K4SnO4 (P-43m)

This crystal was built from Cs4SnS4 (P-43m; itself a randomly generated crystal) by replacing Cs by K, then replacing S by O.

Method
VASP relaxed the cell in PBEsol, with PBE PAW potentials (O, K_sv, Sn_d), a 520 eV cutoff, Gaussian smearing of 0.02 eV. That geometry also served for the hybrid HSE06@PBE (GPAW) and r2SCAN (GPAW).

Computing times, on virtual CPUs of a shared server
Method | k-points | One run
PBEsol (VASP) | 4×4×4 | not given
r2SCAN (GPAW) | 4×4×4 | 5.4 min on 2 CPUs
HSE06@PBE (GPAW) | 2×2×2 | 67 s on 2 CPUs
One run is the wall time to compute the 9-atom cell from scratch, at fixed geometry with those k-points, plus any analysis of its bands, orbitals and charges, which differs between methods.

A machine-learned potential finds that this structure, once disturbed, distorts and gains at least 155 meV per atom.

Properties
Property | Method and value
Band gap (eV) | PBEsol gives 2.55, HSE06@PBE gives 4.27, r2SCAN gives 3.25
Formation energy (eV/atom) | PBEsol gives −1.361
Volume per atom (Å³) | PBEsol gives 18.99
Mean static permittivity | PBEsol gives 16.9
Bulk modulus (GPa) | PBEsol gives 33
Harmonic-mean electron mass (m_e) | PBEsol gives 0.454
Long-wavelength refractive index | PBEsol gives 1.75
Shear modulus (GPa) | PBEsol gives 3
Highest TO phonon at Γ (cm⁻¹) | PBEsol gives 592

In PBEsol the gap is nearly direct; the valence edge is mainly O p; the conduction edge is mainly O p, K s and Sn s.

Stability
At 0 K, PBEsol finds no imaginary vibration at the zone centre.

Structure
data_K4SnO4
_symmetry_space_group_name_H-M 'P-43m'
_symmetry_Int_Tables_number 215
_cell_length_a 5.549
_cell_length_b 5.549
_cell_length_c 5.549
_cell_angle_alpha 90
_cell_angle_beta 90
_cell_angle_gamma 90
loop_
_atom_site_label
_atom_site_fract_x
_atom_site_fract_y
_atom_site_fract_z
O1 0.2928 0.2928 0.2928
Sn1 0.5 0.5 0.5
K1 0.2021 0.2021 0.7979